Relaxed point defects in CuYP2S6 (P21)

Each is one defect in a periodic cell, named by the atoms that it adds and removes. Nearby atoms may have rearranged, and its site needn't be the most stable one. Unless it was free, the lattice is the bulk crystal's, which may come from another functional.

Y in place of one P atom (Cu6P11S36Y7, charge +2), relaxed in r2SCAN:
60
Lattice="6.5124 7.3274 -0.09 6.3335 0 9.3706 6.6912 -7.3274 -9.5506" pbc="T T T"
Y 11.375 -1.989 -9.513
S 7.216 -5.065 -7.08
S 12.365 -1.564 -6.815
P 11.069 -0.079 -6.771
Cu 10.087 -4.628 -5.491
S 10.565 0.795 -4.993
S 9.126 -2.735 -4.734
Cu 9.618 -0.746 -3.672
P 9.009 -4.24 -3.42
S 13.948 1.975 -3.226
P 8.468 3.563 -3.112
S 7.176 2.087 -3.01
S 12.487 -1.49 -2.744
S 10.132 3.029 -2.029
P 14.179 -2.132 -1.949
S 15.74 -0.736 -1.9
P 7.605 5.221 -1.896
S 10.251 -4.317 -1.839
S 6.012 -2.078 -1.779
S 2.598 -0.688 -1.766
S 9.136 -0.732 -1.5
S 6.464 -3.582 -0.433
Y 14.908 1.578 -0.397
Y 8.4 1.695 -0.43
S 12.207 -6.659 -0.288
S 12.29 0.566 -0.309
S 5.613 0.72 -0.299
Y 11.255 -1.982 -0.204
S 13.88 -2.946 -0.095
Y 1.774 1.73 -0.068
S 7.482 4.374 -0.012
Y 10.502 4.982 -0.048
Y 7.32 -1.349 0.47
S 10.32 -4.352 1.382
S 15.832 -0.569 1.371
P 11.872 -5.766 1.523
P 11.978 1.435 1.511
S 10.279 2.682 1.537
S 9.587 -0.637 1.611
P 5.404 1.532 1.564
S 2.646 -0.484 1.67
S 3.901 2.955 1.715
S 13.657 2.287 2.147
S 7.19 1.931 2.296
S 5.504 -1.752 2.521
S 12.398 -1.763 2.691
P 4.363 -0.089 2.657
P 11.221 -0.223 2.832
Cu 16.248 2.757 3.488
Cu 9.956 2.575 3.783
S 8.732 -2.854 4.572
S 4.194 0.653 4.552
S 10.759 0.655 4.607
S 8.96 4.333 4.698
Cu 9.533 -0.969 5.451
Cu 9.672 6.31 5.49
P 8.468 3.53 6.511
S 7.174 2.049 6.572
S 12.163 5.79 6.83
S 10.026 3.083 7.779

Y in place of one P atom (Cu6P11S36Y7, charge +4), loosely relaxed in r2SCAN:
60
Lattice="6.5124 7.3274 -0.09 6.3335 0 9.3706 6.6912 -7.3274 -9.5506" pbc="T T T"
P 5.725 -6.1 -7.725
S 7.379 -5.372 -7.011
S 12.581 -1.662 -6.675
P 11.089 -0.302 -6.705
Cu 11.684 -3.641 -6.449
Cu 9.9 2.556 -5.505
S 9.863 -3.084 -5.38
S 10.647 0.597 -4.92
Cu 9.688 -1.312 -4.194
Y 10.81 -4.081 -3.158
P 8.49 3.475 -2.98
S 7.341 1.874 -2.86
S 8.068 -4.669 -2.663
S 5.985 -1.872 -2.702
S 12.336 -1.688 -2.657
S 9.27 -1.608 -2.042
P 7.505 -2.824 -1.887
P 14.119 -2.225 -1.85
S 15.525 -0.722 -1.918
P 7.511 5.138 -1.873
S 2.52 -0.763 -1.768
S 10.118 3.083 -1.796
S 12.113 0.932 -0.353
S 10.333 -4.099 -0.271
S 12.158 -6.848 -0.245
S 5.809 0.517 -0.232
Y 8.312 1.775 -0.167
Y 4.64 -2.074 -0.108
Y 1.72 1.494 -0.118
S 13.897 -3.011 0.002
Y 11.336 -1.653 0.009
Y 14.72 1.633 0.048
S 7.183 4.328 -0.012
S 7.179 -3.099 0.112
S 3.812 2.802 1.297
S 15.899 -0.771 1.426
S 9.211 -0.484 1.388
S 2.759 -0.691 1.477
P 5.269 1.352 1.526
S 10.263 3.036 1.531
P 11.773 1.607 1.574
S 10.444 -4.67 1.759
S 13.469 2.088 2.475
S 6.761 2.287 2.539
S 12.069 -1.551 2.653
P 10.775 -0.05 2.668
S 5.615 -1.654 2.754
P 4.293 -0.212 2.761
Cu 9.686 2.728 3.691
S 3.676 0.707 4.473
S 10.336 0.748 4.484
S 8.595 4.383 4.644
S 8.661 -2.974 4.655
Cu 9.331 -0.981 5.411
Cu 9.385 6.308 5.452
P 8.226 3.487 6.424
S 6.781 2.071 6.532
S 12.134 5.752 6.686
S 9.832 2.856 7.493
Y 10.883 5.154 9.096

Y in place of one P atom (Cu6P11S36Y7, charge -2), loosely relaxed in r2SCAN:
60
Lattice="6.5124 7.3274 -0.09 6.3335 0 9.3706 6.6912 -7.3274 -9.5506" pbc="T T T"
Y 11.364 -2.064 -9.536
S 7.241 -5.173 -7.076
S 12.372 -1.619 -6.86
P 11.092 -0.116 -6.802
Cu 10.21 -4.617 -5.842
S 10.67 0.735 -5.017
S 9.189 -2.952 -4.876
Cu 9.726 -1.009 -3.91
S 14.139 1.695 -3.23
P 8.408 -3.802 -3.147
S 7.288 2.05 -2.87
P 8.553 3.557 -2.947
S 12.56 -1.493 -2.675
S 5.512 -1.464 -2.549
P 14.23 -2.156 -1.866
S 15.764 -0.768 -1.803
S 9.684 -0.249 -1.807
S 10.169 3.131 -1.772
P 7.558 5.173 -1.774
S 9.992 -3.949 -1.628
Y 7.721 -1.869 -1.552
S 2.474 -0.694 -1.611
S 12.166 -6.648 -0.325
Y 11.254 -1.913 -0.176
S 5.762 0.515 -0.217
S 12.352 0.652 -0.174
Y 8.435 1.638 -0.216
Y 14.844 1.774 -0.227
Y 1.792 1.634 -0.05
S 13.888 -2.999 -0.032
Y 4.537 -2.096 -0.017
S 7.303 4.282 0.056
S 6.885 -3.39 0.278
S 9.262 -0.673 1.379
S 15.841 -0.589 1.379
P 11.866 -5.798 1.51
S 10.354 -4.376 1.5
S 10.388 2.849 1.514
S 3.934 2.859 1.513
S 2.794 -0.549 1.625
P 5.468 1.423 1.611
P 11.94 1.417 1.677
S 7.153 2.075 2.406
S 5.618 -1.716 2.741
S 12.062 -1.716 2.675
P 10.803 -0.202 2.676
S 13.539 1.839 2.715
P 4.435 -0.162 2.793
Cu 16.308 2.737 3.601
Cu 9.756 2.697 3.661
S 10.233 0.654 4.418
S 4.064 0.741 4.582
S 8.798 -2.9 4.723
S 8.873 4.41 4.738
Cu 9.514 6.419 5.528
Cu 9.911 -1.174 5.732
P 8.444 3.519 6.528
S 7.12 2.066 6.578
S 12.147 5.715 6.826
S 10.023 2.989 7.72

Y in place of one P atom (Cu6P11S36Y7, charge -4), loosely relaxed in r2SCAN:
60
Lattice="6.5124 7.3274 -0.09 6.3335 0 9.3706 6.6912 -7.3274 -9.5506" pbc="T T T"
Y 11.34 -2.114 -9.424
S 10.311 -4.207 -7.759
S 7.265 -5.157 -7.01
S 12.407 -1.606 -6.763
P 11.135 -0.1 -6.721
Cu 10.034 -4.63 -5.592
S 10.787 0.81 -4.936
S 9.272 -2.845 -4.614
Cu 9.992 -0.917 -3.794
S 5.219 -2.311 -3.193
S 14.298 1.803 -3.065
P 8.427 3.48 -2.971
S 7.134 1.984 -2.854
P 8.76 -3.776 -2.779
S 12.606 -1.51 -2.689
Y 7.375 -1.586 -2.28
P 14.259 -2.176 -1.853
S 15.806 -0.808 -1.766
S 9.987 2.957 -1.768
P 7.535 5.143 -1.774
S 2.492 -0.759 -1.706
S 9.65 -0.414 -1.655
S 10.441 -4.289 -1.647
S 6.107 -0.054 -0.612
S 12.232 -6.71 -0.219
Y 4.667 -2.21 -0.226
S 12.391 0.589 -0.201
Y 8.224 1.489 -0.169
Y 14.872 1.802 -0.22
S 7.128 -3.243 -0.104
Y 11.174 -2.007 -0.134
S 13.862 -2.999 -0.029
Y 1.839 1.641 0.026
S 7.286 4.273 0.064
P 5.216 1.755 1.326
S 2.813 -0.559 1.449
S 10.381 2.826 1.439
S 9.287 -0.721 1.518
S 15.86 -0.561 1.487
P 11.9 -5.803 1.578
S 10.377 -4.384 1.577
P 11.937 1.428 1.598
S 6.976 2.152 2.31
S 13.55 2.03 2.541
S 12.176 -1.679 2.644
S 5.649 -1.577 2.558
P 4.464 -0.009 2.554
P 10.871 -0.201 2.687
Cu 9.763 2.658 3.601
Cu 16.325 2.776 3.679
S 4.049 0.703 4.472
S 10.35 0.665 4.451
S 8.525 -2.982 4.663
S 8.977 4.351 4.791
Cu 9.651 6.379 5.546
Cu 9.701 -1.2 5.58
S 7.192 2.033 6.617
P 8.515 3.484 6.586
S 12.101 5.725 6.886
S 10.08 2.95 7.818

Y in place of one P atom (Cu6P11S36Y7, charge +3, atomic moments summing to 0.8 μB), loosely relaxed in r2SCAN:
60
Lattice="6.5124 7.3274 -0.09 6.3335 0 9.3706 6.6912 -7.3274 -9.5506" pbc="T T T"
P 5.694 -6.064 -7.742
S 7.362 -5.345 -7.032
S 12.606 -1.646 -6.811
P 11.121 -0.295 -6.742
Cu 11.74 -3.637 -6.4
Cu 9.92 2.532 -5.484
S 9.874 -3.118 -5.354
S 10.661 0.563 -4.939
Cu 9.711 -1.318 -4.177
Y 10.745 -4.099 -3.176
P 8.499 3.468 -2.964
S 7.34 1.875 -2.84
S 5.979 -1.883 -2.672
S 12.336 -1.678 -2.684
S 8.025 -4.697 -2.604
S 9.261 -1.628 -2.032
P 14.113 -2.223 -1.872
S 15.532 -0.73 -1.924
P 7.522 5.141 -1.871
P 7.501 -2.834 -1.847
S 2.528 -0.759 -1.771
S 10.113 3.073 -1.765
S 12.137 -6.801 -0.269
S 10.32 -4.053 -0.269
S 12.135 0.946 -0.345
S 5.798 0.51 -0.233
Y 4.64 -2.066 -0.085
Y 1.723 1.519 -0.125
Y 8.283 1.777 -0.131
S 13.885 -3.007 -0.018
Y 11.343 -1.64 -0.036
S 7.206 4.338 -0.009
Y 14.745 1.642 0.069
S 7.17 -3.095 0.151
S 3.812 2.815 1.276
S 15.894 -0.755 1.416
S 9.222 -0.491 1.365
S 2.757 -0.676 1.476
P 5.262 1.375 1.524
S 10.27 3.029 1.541
P 11.782 1.602 1.582
S 10.42 -4.644 1.78
S 13.468 2.071 2.504
S 6.797 2.238 2.517
S 12.069 -1.561 2.625
S 5.605 -1.644 2.742
P 10.778 -0.062 2.653
P 4.291 -0.191 2.757
Cu 9.678 2.717 3.695
S 3.693 0.689 4.492
S 10.333 0.731 4.471
S 8.575 4.375 4.625
S 8.681 -2.995 4.669
Cu 9.337 -0.993 5.41
Cu 9.362 6.291 5.441
P 8.213 3.48 6.409
S 6.771 2.066 6.525
S 12.137 5.741 6.701
S 9.819 2.865 7.475
Y 10.902 5.174 9.151

Y in place of one P atom (Cu6P11S36Y7, charge +1, atomic moments summing to 0.7 μB), relaxed in r2SCAN:
60
Lattice="6.5124 7.3274 -0.09 6.3335 0 9.3706 6.6912 -7.3274 -9.5506" pbc="T T T"
Y 11.368 -1.983 -9.505
S 7.239 -5.079 -7.068
S 12.36 -1.574 -6.811
P 11.069 -0.082 -6.754
Cu 10.151 -4.598 -5.531
S 10.571 0.783 -4.971
S 9.052 -2.728 -4.712
Cu 9.561 -0.78 -3.71
P 9.113 -4.348 -3.462
S 13.957 1.972 -3.105
P 8.459 3.569 -3.111
S 7.152 2.11 -3.017
S 12.492 -1.498 -2.748
S 10.116 3.024 -2.032
P 14.183 -2.123 -1.945
S 15.756 -0.742 -1.899
P 7.603 5.231 -1.894
S 6.006 -2.113 -1.823
S 2.597 -0.679 -1.767
S 10.14 -4.151 -1.663
S 9.141 -0.647 -1.519
S 6.409 -3.603 -0.448
Y 14.895 1.612 -0.424
Y 8.379 1.707 -0.418
S 12.213 -6.658 -0.271
S 12.275 0.561 -0.308
S 5.638 0.709 -0.321
Y 11.235 -1.992 -0.219
S 13.885 -2.935 -0.088
Y 1.769 1.738 -0.055
Y 10.513 4.978 -0.063
S 7.477 4.388 -0.011
Y 7.359 -1.385 0.375
S 10.343 -4.351 1.435
S 15.839 -0.562 1.374
P 11.88 -5.77 1.547
P 11.968 1.424 1.509
P 5.411 1.523 1.541
S 10.27 2.679 1.535
S 9.565 -0.66 1.639
S 2.672 -0.499 1.652
S 3.915 2.946 1.679
S 13.636 2.281 2.158
S 7.185 1.957 2.285
S 5.551 -1.767 2.445
P 4.397 -0.116 2.639
S 12.41 -1.757 2.709
P 11.215 -0.234 2.828
Cu 16.296 2.761 3.532
Cu 9.941 2.573 3.782
S 4.222 0.618 4.509
S 8.738 -2.853 4.575
S 10.75 0.655 4.602
S 8.949 4.331 4.697
Cu 9.533 -0.968 5.456
Cu 9.665 6.315 5.478
P 8.46 3.533 6.515
S 7.161 2.057 6.582
S 12.163 5.799 6.828
S 10.022 3.079 7.773

Y in place of one P atom (Cu6P11S36Y7, charge -1, atomic moments summing to 0.7 μB), relaxed in r2SCAN:
60
Lattice="6.5124 7.3274 -0.09 6.3335 0 9.3706 6.6912 -7.3274 -9.5506" pbc="T T T"
Y 11.384 -2.041 -9.566
S 7.244 -5.172 -7.088
S 12.371 -1.625 -6.865
P 11.091 -0.125 -6.818
Cu 10.187 -4.59 -5.866
S 10.634 0.723 -5.036
S 9.106 -2.94 -4.894
Cu 9.631 -0.992 -3.914
P 8.378 -3.775 -3.162
S 13.994 1.795 -3.193
S 7.301 2.059 -2.867
P 8.575 3.556 -2.946
S 12.552 -1.495 -2.68
S 5.616 -1.603 -2.608
P 14.236 -2.14 -1.879
S 15.75 -0.724 -1.831
S 9.697 -0.241 -1.826
S 10.198 3.117 -1.775
P 7.597 5.185 -1.785
S 9.876 -3.901 -1.608
S 2.548 -0.704 -1.623
Y 7.758 -1.824 -1.375
S 12.168 -6.635 -0.343
Y 11.292 -1.899 -0.178
S 5.773 0.474 -0.242
S 12.321 0.665 -0.175
Y 8.445 1.666 -0.212
Y 1.799 1.647 -0.07
Y 14.809 1.752 -0.148
S 13.908 -2.983 -0.041
Y 4.511 -2.143 0.036
S 7.334 4.31 0.052
S 6.859 -3.409 0.356
S 9.26 -0.679 1.355
S 15.845 -0.607 1.36
P 11.872 -5.802 1.501
S 10.36 -4.375 1.482
S 3.955 2.856 1.496
S 2.779 -0.544 1.624
P 5.471 1.398 1.594
S 10.379 2.835 1.553
P 11.931 1.403 1.691
S 7.157 2.052 2.377
S 12.06 -1.736 2.664
P 10.801 -0.226 2.673
S 13.549 1.779 2.722
S 5.591 -1.715 2.764
P 4.413 -0.158 2.794
Cu 16.303 2.733 3.584
Cu 9.77 2.68 3.705
S 10.224 0.617 4.419
S 4.051 0.766 4.579
S 8.819 -2.901 4.723
S 8.873 4.418 4.727
Cu 9.523 6.425 5.514
Cu 10.026 -1.225 5.751
P 8.454 3.533 6.52
S 7.138 2.072 6.578
S 12.196 5.745 6.81
S 10.037 3.016 7.71

Y in place of one S atom (Cu6P12S35Y7, charge +1), loosely relaxed in r2SCAN:
60
Lattice="6.5124 7.3274 -0.09 6.3335 0 9.3706 6.6912 -7.3274 -9.5506" pbc="T T T"
P 5.905 -5.866 -7.988
P 11.308 -0.115 -6.913
S 12.449 -1.704 -6.843
S 7.516 -4.105 -6.11
Cu 9.203 -5.186 -5.274
S 10.855 0.861 -5.062
Y 5.642 -3.866 -4.507
Cu 9.139 0.519 -3.69
P 8.952 -3.916 -3.202
S 7.452 1.928 -3.092
P 8.713 3.477 -3.022
S 13.911 2.066 -2.858
S 6.076 -1.646 -2.735
S 12.456 -1.582 -2.624
P 7.856 -2.288 -1.948
P 14.173 -2.219 -1.878
S 15.706 -0.799 -1.855
S 10.345 2.955 -1.887
P 7.663 5.059 -1.864
S 9.264 -0.759 -1.791
S 10.304 -4.364 -1.659
S 2.675 -0.837 -1.721
S 12.23 -6.899 -0.426
S 5.733 0.604 -0.292
S 12.324 0.578 -0.234
Y 1.788 1.578 -0.191
Y 14.976 1.648 -0.208
S 7.437 -3.001 -0.055
Y 11.271 -2.112 -0.108
Y 8.382 1.503 -0.114
S 13.917 -3.053 -0.009
Y 4.767 -2.038 -0.047
S 7.391 4.179 -0.044
Y 4.667 5.179 -0.043
S 10.603 -4.458 1.415
S 15.945 -0.58 1.42
S 10.42 2.886 1.434
S 2.805 -0.625 1.526
S 9.408 -0.647 1.51
P 5.352 1.503 1.536
S 3.842 2.869 1.494
P 11.977 1.484 1.555
S 7.084 2.091 2.319
S 13.651 2.263 2.319
S 5.697 -1.649 2.616
P 4.412 -0.145 2.701
P 10.951 -0.104 2.747
S 12.249 -1.614 2.819
Cu 16.041 2.526 3.277
Cu 9.832 2.788 3.609
S 10.473 0.821 4.492
S 9.081 -2.964 4.647
S 4.07 0.647 4.581
S 8.765 4.396 4.665
Cu 9.487 -0.887 5.467
Cu 9.516 6.331 5.494
S 7.131 1.979 6.541
P 8.404 3.485 6.461
S 12.304 5.593 6.675
S 10.011 2.977 7.619

Y in place of one S atom (Cu6P12S35Y7, charge +3), loosely relaxed in r2SCAN:
60
Lattice="6.5124 7.3274 -0.09 6.3335 0 9.3706 6.6912 -7.3274 -9.5506" pbc="T T T"
Y 11.436 -2.022 -9.477
P 11.078 -0.106 -6.765
S 7.049 -4.986 -6.662
S 12.362 -1.572 -6.67
Cu 9.906 -4.712 -5.433
S 10.573 0.949 -5.007
Y 5.437 -3.839 -4.593
Cu 8.937 0.594 -3.57
P 8.925 -4.026 -3.434
S 13.832 2.02 -3.2
S 7.331 2.05 -2.973
P 8.647 3.559 -2.955
S 6.102 -1.653 -2.904
S 12.525 -1.632 -2.698
P 7.871 -2.336 -2.146
S 10.274 -4.475 -1.921
P 14.221 -2.236 -1.876
S 9.248 -0.813 -1.857
S 10.331 2.99 -1.924
S 15.737 -0.781 -1.84
P 7.704 5.164 -1.727
S 2.795 -0.819 -1.634
Y 14.883 1.581 -0.392
S 7.445 -3.108 -0.277
Y 11.264 -2.15 -0.252
S 12.261 0.53 -0.327
S 5.661 0.69 -0.206
S 12.429 -6.635 -0.122
Y 8.36 1.505 -0.102
Y 2.091 1.613 -0.115
S 13.904 -3.082 -0.032
Y 4.798 -2.057 0.008
S 7.431 4.24 0.071
S 10.325 -4.402 1.352
S 15.844 -0.594 1.416
S 10.411 2.824 1.433
S 9.431 -0.72 1.469
P 11.952 1.417 1.488
P 11.889 -5.76 1.622
S 2.878 -0.642 1.607
P 5.417 1.486 1.688
S 3.876 2.916 1.779
S 13.646 2.257 2.134
S 7.173 2.067 2.39
S 5.784 -1.697 2.635
S 12.245 -1.761 2.732
P 10.972 -0.197 2.711
P 4.491 -0.2 2.784
Cu 15.766 2.584 3.263
Cu 9.918 2.723 3.636
S 10.569 0.74 4.465
S 4.138 0.62 4.629
S 8.981 -2.893 4.69
S 8.9 4.354 4.712
Cu 9.503 -0.857 5.529
Cu 9.567 6.317 5.528
P 8.547 3.488 6.525
S 7.367 1.912 6.623
S 12.362 5.869 6.898
S 10.179 3.12 7.738

Y in place of one S atom (Cu6P12S35Y7, charge +5), relaxed in r2SCAN:
60
Lattice="6.5124 7.3274 -0.09 6.3335 0 9.3706 6.6912 -7.3274 -9.5506" pbc="T T T"
Y 11.447 -1.995 -9.556
P 5.661 -5.786 -7.696
P 11.175 -0.177 -6.767
S 12.416 -1.67 -6.73
S 7.059 -4.924 -6.475
Cu 9.209 -5.452 -6.413
S 10.722 0.84 -4.951
Y 5.411 -3.795 -4.453
Cu 8.94 0.584 -3.685
P 8.847 -3.815 -3.107
S 13.848 2.116 -3.056
S 7.325 1.994 -3.022
P 8.63 3.52 -2.985
S 6.08 -1.633 -2.746
S 12.529 -1.593 -2.65
P 7.82 -2.235 -1.894
P 14.249 -2.2 -1.887
S 15.749 -0.709 -1.862
S 10.312 2.953 -1.939
S 10.32 -4.368 -1.762
S 9.231 -0.723 -1.815
P 7.686 5.144 -1.779
S 2.828 -0.896 -1.702
Y 2.247 1.574 -0.366
S 12.333 0.568 -0.26
Y 14.919 1.645 -0.265
Y 11.371 -2.111 -0.163
S 5.686 0.616 -0.244
S 12.558 -6.58 -0.08
S 14.017 -3.082 -0.05
Y 8.366 1.497 -0.061
S 7.449 -2.99 -0.034
Y 4.77 -2.097 0.043
S 7.407 4.23 0.018
S 15.909 -0.561 1.415
S 10.425 -4.413 1.508
S 9.491 -0.73 1.514
S 10.432 2.815 1.467
S 2.844 -0.632 1.561
P 5.425 1.437 1.626
P 11.995 1.422 1.56
S 3.876 2.857 1.572
S 13.646 2.316 2.259
S 7.144 2.043 2.386
S 5.725 -1.718 2.726
P 4.461 -0.216 2.754
P 11.011 -0.188 2.766
S 12.308 -1.726 2.851
Cu 15.766 2.373 3.372
Cu 9.855 2.738 3.657
S 3.921 0.74 4.509
S 10.541 0.768 4.502
S 8.801 4.444 4.597
S 8.984 -2.951 4.655
Cu 9.45 -0.877 5.454
Cu 9.433 6.398 5.452
P 8.561 3.555 6.434
S 7.391 1.961 6.498
S 12.383 5.934 6.853
S 10.253 3.182 7.54

Y in place of one S atom (Cu6P12S35Y7, charge -1), loosely relaxed in r2SCAN:
60
Lattice="6.5124 7.3274 -0.09 6.3335 0 9.3706 6.6912 -7.3274 -9.5506" pbc="T T T"
P 11.886 1.551 -7.443
S 7.954 -4.947 -6.955
P 10.616 -0.099 -6.771
S 11.76 -1.737 -6.558
Y 9.071 -2.755 -6.413
Cu 9.158 -5.429 -5.14
S 9.723 0.475 -5.033
Cu 9.296 -1.445 -3.798
P 9.358 -3.764 -3.677
S 7.638 -4.931 -3.269
P 8.606 3.587 -2.861
S 12.43 -1.498 -2.75
S 7.313 2.105 -2.799
S 5.742 -1.221 -2.403
P 7.51 -2.171 -1.952
P 14.113 -2.176 -1.971
S 15.663 -0.771 -1.985
S 10.349 -4.175 -1.833
S 10.199 3.102 -1.676
P 7.669 5.228 -1.68
S 2.67 -0.693 -1.577
S 9.09 -0.656 -1.591
Y 14.794 1.812 -0.62
S 12.179 0.603 -0.378
Y 17.737 -1.964 -0.26
Y 11.109 -2.067 -0.177
S 13.78 -3.038 -0.13
S 5.726 0.682 -0.142
Y 8.373 1.617 -0.109
S 7.221 -3.042 -0.029
Y 4.72 -1.986 0.018
Y 1.924 1.661 0.043
S 7.337 4.366 0.145
S 12.321 -6.699 0.219
S 15.602 -0.654 1.109
S 10.149 -4.463 1.418
S 4.077 2.994 1.403
P 11.939 1.44 1.471
S 10.414 2.857 1.528
S 9.405 -0.694 1.599
S 2.877 -0.611 1.669
P 5.499 1.515 1.705
S 13.679 2.089 2.134
S 7.206 2.084 2.511
S 12.268 -1.798 2.606
S 5.808 -1.639 2.652
P 11.049 -0.208 2.698
P 4.504 -0.174 2.814
Cu 15.793 2.644 3.462
Cu 9.926 2.599 3.717
S 10.707 0.668 4.499
S 4.163 0.483 4.701
S 8.766 4.23 4.651
S 8.876 -2.883 4.812
Cu 9.565 6.121 5.439
Cu 9.897 -1.061 5.697
P 8.363 3.437 6.502
S 7.103 1.941 6.67
S 12.31 5.896 6.892
S 10 3.078 7.664

Y in place of one S atom (Cu6P12S35Y7, charge -3), loosely relaxed in r2SCAN:
60
Lattice="6.5124 7.3274 -0.09 6.3335 0 9.3706 6.6912 -7.3274 -9.5506" pbc="T T T"
P 12.003 1.217 -7.583
S 12.145 -1.938 -6.929
S 7.357 -5.642 -6.834
P 10.905 -0.42 -6.467
Cu 10.035 -4.718 -5.716
Cu 4.093 -4.259 -5.308
S 8.883 -3.203 -4.631
Cu 10.779 0.257 -4.373
Y 14.313 1.344 -4.077
S 11.93 2.108 -3.961
S 7.106 1.942 -3.142
P 8.342 3.484 -3.009
S 13.101 -1.313 -2.664
P 8.497 -3.613 -2.633
S 5.589 -1.816 -2.596
S 9.955 -0.432 -2.385
S 15.911 0.432 -2.14
P 7.337 5.085 -1.808
S 2.418 -0.87 -1.678
S 9.808 3.028 -1.679
P 14.618 -2.283 -1.626
P 7.396 -1.92 -1.624
S 10.151 -3.812 -1.403
Y 8.316 0.861 -0.817
Y 11.465 -1.636 -0.505
Y 17.407 -1.962 -0.292
S 5.487 0.436 -0.286
S 12.44 0.944 -0.329
S 13.638 -3.355 -0.09
Y 4.49 -2.219 -0.086
S 6.957 4.208 -0.053
S 12.142 -6.764 -0.047
Y 1.743 1.45 -0.029
Y 15.082 1.802 0.047
S 7.056 -3.139 0.081
S 9.392 -0.786 1.219
S 15.712 -0.59 1.418
S 10.234 2.821 1.422
P 11.885 1.581 1.524
S 2.66 -0.833 1.551
P 5.294 1.316 1.554
S 3.743 2.734 1.596
S 10.534 -4.51 1.862
S 7.018 1.858 2.285
S 12.269 -1.597 2.46
P 10.915 -0.189 2.489
S 13.472 2.177 2.53
S 5.536 -1.827 2.716
P 4.286 -0.328 2.673
Cu 9.795 2.666 3.636
S 10.32 0.587 4.302
S 3.874 0.536 4.487
S 8.701 -2.96 4.688
S 8.912 4.284 4.847
Cu 9.398 -1.008 5.528
Cu 9.658 6.174 5.845
S 7.097 1.899 6.584
P 8.418 3.363 6.624
S 12.022 5.898 6.769
S 10.029 2.785 7.747

Y in place of one S atom (Cu6P12S35Y7, charge +2, atomic moments summing to 0.7 μB), loosely relaxed in r2SCAN:
60
Lattice="6.5124 7.3274 -0.09 6.3335 0 9.3706 6.6912 -7.3274 -9.5506" pbc="T T T"
P 5.771 -5.803 -7.833
S 12.44 -1.651 -6.769
P 11.23 -0.121 -6.837
S 7.307 -4.493 -6.331
Cu 9.074 -5.179 -5.245
S 10.745 0.878 -5.019
Y 5.534 -3.856 -4.505
Cu 9.051 0.524 -3.639
P 8.851 -3.986 -3.216
S 7.414 1.967 -3.045
P 8.693 3.503 -3.001
S 13.791 2.032 -2.889
S 6.086 -1.651 -2.777
S 12.489 -1.604 -2.644
P 7.845 -2.311 -1.975
P 14.211 -2.222 -1.892
S 15.732 -0.777 -1.858
S 10.353 2.968 -1.914
S 10.279 -4.429 -1.766
S 9.263 -0.805 -1.808
P 7.699 5.109 -1.822
S 2.761 -0.841 -1.713
S 12.398 -6.766 -0.27
S 5.732 0.608 -0.282
Y 2.023 1.605 -0.262
Y 11.29 -2.142 -0.154
S 12.314 0.534 -0.245
Y 14.938 1.607 -0.25
S 7.434 -3.039 -0.093
Y 8.391 1.493 -0.113
S 13.945 -3.084 -0.038
Y 4.773 -2.044 -0.007
S 7.429 4.209 -0.013
Y 4.74 5.256 -0.02
S 10.482 -4.439 1.408
S 15.925 -0.596 1.417
S 10.432 2.852 1.431
S 9.437 -0.69 1.503
S 2.819 -0.581 1.529
P 11.978 1.444 1.546
S 3.905 2.92 1.487
P 5.389 1.515 1.552
S 7.132 2.077 2.324
S 13.652 2.253 2.277
S 5.689 -1.63 2.651
P 4.416 -0.112 2.717
S 12.25 -1.682 2.817
P 10.967 -0.143 2.751
Cu 15.935 2.52 3.285
Cu 9.858 2.777 3.612
S 10.505 0.803 4.486
S 4.042 0.709 4.578
S 8.811 4.425 4.636
S 9.049 -2.948 4.654
Cu 9.491 -0.884 5.459
Cu 9.535 6.361 5.489
P 8.482 3.515 6.433
S 7.259 1.967 6.523
S 12.358 5.748 6.753
S 10.13 3.074 7.57

Y in place of one S atom (Cu6P12S35Y7, charge +4, atomic moments summing to 0.8 μB), loosely relaxed in r2SCAN:
60
Lattice="6.5124 7.3274 -0.09 6.3335 0 9.3706 6.6912 -7.3274 -9.5506" pbc="T T T"
Y 11.441 -1.996 -9.55
P 5.648 -5.778 -7.696
P 11.163 -0.166 -6.766
S 12.411 -1.658 -6.734
S 7.058 -4.925 -6.49
Cu 9.206 -5.471 -6.415
S 10.706 0.835 -4.949
Y 5.431 -3.81 -4.443
Cu 8.938 0.57 -3.658
P 8.844 -3.762 -3.202
S 7.327 2.003 -3.013
P 8.632 3.524 -2.981
S 7.327 -5.18 -2.944
S 6.061 -1.627 -2.731
S 12.528 -1.593 -2.659
P 7.823 -2.248 -1.912
P 14.243 -2.204 -1.888
S 15.747 -0.722 -1.867
S 10.313 2.96 -1.93
S 10.277 -4.335 -1.784
S 9.226 -0.721 -1.784
P 7.69 5.148 -1.774
S 2.818 -0.882 -1.694
S 12.334 0.543 -0.258
Y 2.223 1.582 -0.344
Y 14.917 1.661 -0.3
Y 11.338 -2.131 -0.185
S 5.699 0.618 -0.243
S 12.548 -6.589 -0.077
S 13.995 -3.086 -0.052
Y 8.379 1.496 -0.06
S 7.446 -2.997 -0.043
Y 4.782 -2.092 0.028
S 7.406 4.23 0.021
S 15.906 -0.559 1.407
S 10.429 -4.405 1.501
S 9.487 -0.73 1.527
S 10.444 2.811 1.457
S 2.854 -0.63 1.563
P 5.428 1.442 1.625
P 12.001 1.411 1.556
S 3.881 2.859 1.574
S 13.659 2.293 2.253
S 7.148 2.051 2.385
S 5.736 -1.712 2.713
P 4.468 -0.211 2.758
P 11.014 -0.192 2.774
S 12.308 -1.73 2.854
Cu 15.781 2.397 3.371
Cu 9.884 2.735 3.646
S 3.937 0.731 4.514
S 10.556 0.765 4.508
S 8.82 4.418 4.612
S 8.992 -2.949 4.664
Cu 9.476 -0.888 5.463
Cu 9.465 6.38 5.454
P 8.547 3.545 6.441
S 7.377 1.956 6.523
S 12.377 5.924 6.857
S 10.236 3.178 7.56
